Relaxed structures: Sr2CuO2I

Biaxial strain was applied to Sr2CuO2I in the (0001) plane. Positive strain is tensile. Indices refer to the conventional cell of the ordered crystal (R-3m). The atoms and the rest of the lattice relaxed, so that the only stress is the imposed one.

Sr2CuO2I (R-3m), relaxed in HSE06 (VASP):
{"group": "R-3m", "cell": {"a": 4.087, "c": 29.966}, "sites": [["Cu", "3a", 0, 0, 0], ["I", "3b", 0, 0, 0.5], ["O", "6c", 0, 0, 0.0604], ["Sr", "6c", 0, 0, 0.2517]]}

Sr2CuO2I (R-3m), relaxed in PBEsol (Quantum ESPRESSO):
{"group": "R-3m", "cell": {"a": 4.057, "c": 29.292}, "sites": [["Cu", "3a", 0, 0, 0], ["I", "3b", 0, 0, 0.5], ["O", "6c", 0, 0, 0.0612], ["Sr", "6c", 0, 0, 0.2517]]}

Sr2CuO2I (R-3m), relaxed in LDA (VASP):
{"group": "R-3m", "cell": {"a": 4.019, "c": 28.954}, "sites": [["Cu", "3a", 0, 0, 0], ["I", "3b", 0, 0, 0.5], ["O", "6c", 0, 0, 0.0613], ["Sr", "6c", 0, 0, 0.2513]]}

Sr2CuO2I (R-3m), relaxed in WC (SIESTA):
{"group": "R-3m", "cell": {"a": 4.058, "c": 29.526}, "sites": [["Cu", "3a", 0, 0, 0], ["I", "3b", 0, 0, 0.5], ["O", "6c", 0, 0, 0.0611], ["Sr", "6c", 0, 0, 0.2515]]}

Sr2CuO2I (R-3m), -0.8% biaxial strain in the (0001) plane, relaxed in HSE06 (VASP):
{"group": "R-3m", "cell": {"a": 4.054, "c": 30.123}, "sites": [["Cu", "3a", 0, 0, 0], ["I", "3b", 0, 0, 0.5], ["O", "6c", 0, 0, 0.0601], ["Sr", "6c", 0, 0, 0.2515]]}

Sr2CuO2I (R-3m), -0.8% biaxial strain in the (0001) plane, relaxed in PBEsol (Quantum ESPRESSO):
{"group": "R-3m", "cell": {"a": 4.025, "c": 29.468}, "sites": [["Cu", "3a", 0, 0, 0], ["I", "3b", 0, 0, 0.5], ["O", "6c", 0, 0, 0.0608], ["Sr", "6c", 0, 0, 0.2516]]}

Sr2CuO2I (R-3m), -0.8% biaxial strain in the (0001) plane, relaxed in r2SCAN (VASP):
{"group": "R-3m", "cell": {"a": 4.075, "c": 29.802}, "sites": [["Cu", "3a", 0, 0, 0], ["I", "3b", 0, 0, 0.5], ["O", "6c", 0, 0, 0.0605], ["Sr", "6c", 0, 0, 0.2519]]}

Sr2CuO2I (R-3m), -0.8% biaxial strain in the (0001) plane, relaxed in WC (SIESTA):
{"group": "R-3m", "cell": {"a": 4.026, "c": 29.706}, "sites": [["Cu", "3a", 0, 0, 0], ["I", "3b", 0, 0, 0.5], ["O", "6c", 0, 0, 0.0608], ["Sr", "6c", 0, 0, 0.2513]]}

Sr2CuO2I (R-3m), -1.6% biaxial strain in the (0001) plane, relaxed in HSE06 (VASP):
{"group": "R-3m", "cell": {"a": 4.021, "c": 30.297}, "sites": [["Cu", "3a", 0, 0, 0], ["I", "3b", 0, 0, 0.5], ["O", "6c", 0, 0, 0.0598], ["Sr", "6c", 0, 0, 0.2514]]}

Sr2CuO2I (R-3m), -1.6% biaxial strain in the (0001) plane, relaxed in PBEsol (Quantum ESPRESSO):
{"group": "R-3m", "cell": {"a": 3.992, "c": 29.65}, "sites": [["Cu", "3a", 0, 0, 0], ["I", "3b", 0, 0, 0.5], ["O", "6c", 0, 0, 0.0605], ["Sr", "6c", 0, 0, 0.2514]]}

Sr2CuO2I (R-3m), -1.6% biaxial strain in the (0001) plane, relaxed in r2SCAN (VASP):
{"group": "R-3m", "cell": {"a": 4.042, "c": 29.974}, "sites": [["Cu", "3a", 0, 0, 0], ["I", "3b", 0, 0, 0.5], ["O", "6c", 0, 0, 0.0601], ["Sr", "6c", 0, 0, 0.2517]]}

Sr2CuO2I (R-3m), -1.6% biaxial strain in the (0001) plane, relaxed in WC (SIESTA):
{"group": "R-3m", "cell": {"a": 3.993, "c": 29.891}, "sites": [["Cu", "3a", 0, 0, 0], ["I", "3b", 0, 0, 0.5], ["O", "6c", 0, 0, 0.0604], ["Sr", "6c", 0, 0, 0.2512]]}

Sr2CuO2I (R-3m), -2.4% biaxial strain in the (0001) plane, relaxed in HSE06 (VASP):
{"group": "R-3m", "cell": {"a": 3.988, "c": 30.468}, "sites": [["Cu", "3a", 0, 0, 0], ["I", "3b", 0, 0, 0.5], ["O", "6c", 0, 0, 0.0595], ["Sr", "6c", 0, 0, 0.2512]]}

Sr2CuO2I (R-3m), -2.4% biaxial strain in the (0001) plane, relaxed in PBEsol (Quantum ESPRESSO):
{"group": "R-3m", "cell": {"a": 3.96, "c": 29.836}, "sites": [["Cu", "3a", 0, 0, 0], ["I", "3b", 0, 0, 0.5], ["O", "6c", 0, 0, 0.0601], ["Sr", "6c", 0, 0, 0.2512]]}

Sr2CuO2I (R-3m), -2.4% biaxial strain in the (0001) plane, relaxed in r2SCAN (VASP):
{"group": "R-3m", "cell": {"a": 4.009, "c": 30.153}, "sites": [["Cu", "3a", 0, 0, 0], ["I", "3b", 0, 0, 0.5], ["O", "6c", 0, 0, 0.0598], ["Sr", "6c", 0, 0, 0.2515]]}

Sr2CuO2I (R-3m), -2.4% biaxial strain in the (0001) plane, relaxed in LDA (VASP):
{"group": "R-3m", "cell": {"a": 3.923, "c": 29.539}, "sites": [["Cu", "3a", 0, 0, 0], ["I", "3b", 0, 0, 0.5], ["O", "6c", 0, 0, 0.0602], ["Sr", "6c", 0, 0, 0.2508]]}

Sr2CuO2I (R-3m), -2.4% biaxial strain in the (0001) plane, relaxed in WC (SIESTA):
{"group": "R-3m", "cell": {"a": 3.961, "c": 30.08}, "sites": [["Cu", "3a", 0, 0, 0], ["I", "3b", 0, 0, 0.5], ["O", "6c", 0, 0, 0.06], ["Sr", "6c", 0, 0, 0.251]]}

Sr2CuO2I (R-3m), -2.4% biaxial strain in the (0001) plane, other dimensions held, relaxed in HSE06 (VASP):
{"group": "R-3m", "cell": {"a": 3.988, "c": 29.96}, "sites": [["Cu", "3a", 0, 0, 0], ["I", "3b", 0, 0, 0.5], ["O", "6c", 0, 0, 0.0602], ["Sr", "6c", 0, 0, 0.2509]]}

Sr2CuO2I (R-3m), -2.4% biaxial strain in the (0001) plane, other dimensions held, relaxed in PBEsol (Quantum ESPRESSO):
{"group": "R-3m", "cell": {"a": 3.96, "c": 29.292}, "sites": [["Cu", "3a", 0, 0, 0], ["I", "3b", 0, 0, 0.5], ["O", "6c", 0, 0, 0.061], ["Sr", "6c", 0, 0, 0.2509]]}

Sr2CuO2I (R-3m), -2.4% biaxial strain in the (0001) plane, other dimensions held, relaxed in r2SCAN (VASP):
{"group": "R-3m", "cell": {"a": 4.009, "c": 29.635}, "sites": [["Cu", "3a", 0, 0, 0], ["I", "3b", 0, 0, 0.5], ["O", "6c", 0, 0, 0.0606], ["Sr", "6c", 0, 0, 0.2512]]}

Sr2CuO2I (R-3m), -2.4% biaxial strain in the (0001) plane, other dimensions held, relaxed in WC (SIESTA):
{"group": "R-3m", "cell": {"a": 3.961, "c": 29.525}, "sites": [["Cu", "3a", 0, 0, 0], ["I", "3b", 0, 0, 0.5], ["O", "6c", 0, 0, 0.0609], ["Sr", "6c", 0, 0, 0.2506]]}
